Relaxed surfaces of LiO2Ga (P-3m1)

Miller indices refer to the conventional cell with roughly a = 3.1 Å, c = 9.5 Å. A slab's termination, or an adsorbate's site, needn't be the most stable one. Unless it was free, the lattice is the bulk crystal's, which may come from another functional.

A (0001) slab (4 Ga, 4 Li and 8 O atoms), relaxed in r2SCAN+rVV10:
16
Lattice="3.2446 0 0 -1.6223 2.8099 0 0 0 29.8183" pbc="T T F"
O 0 1.873 6.959
Ga 1.622 0.937 7.527
O 1.622 0.937 9.3
Li 0 1.873 9.76
Li 1.622 0.937 11.263
O 0 1.873 11.727
Ga 0 1.873 13.501
O 1.622 0.937 13.999
O 0 1.873 15.819
Ga 1.622 0.937 16.318
O 1.622 0.937 18.091
Li 0 1.873 18.556
Li 1.622 0.937 20.058
O 0 1.873 20.519
Ga 0 1.873 22.291
O 1.622 0.937 22.86

A (0001) slab (6 Ga, 6 Li and 12 O atoms), relaxed in r2SCAN+rVV10 with the first 10 atoms held:
24
Lattice="3.2446 0 0 -1.6223 2.8099 0 0 0 38.6052" pbc="T T F"
O 1.622 0.937 14.001
O 0 1.873 15.817
Ga 1.622 0.937 16.315
O 1.622 0.937 18.089
Li 0 1.873 18.555
Li 1.622 0.937 20.051
O 0 1.873 20.516
Ga 0 1.873 22.29
O 1.622 0.937 22.788
O 0 1.873 24.604
O 0 1.873 6.961
Ga 1.622 0.937 7.53
O 1.622 0.937 9.302
Li 0 1.873 9.762
Li 1.622 0.937 11.265
O 0 1.873 11.728
Ga 0 1.873 13.503
Ga 1.622 0.937 25.103
O 1.622 0.937 26.877
Li 0 1.873 27.341
Li 1.622 0.937 28.843
O 0 1.873 29.303
Ga 0 1.873 31.075
O 1.622 0.937 31.644
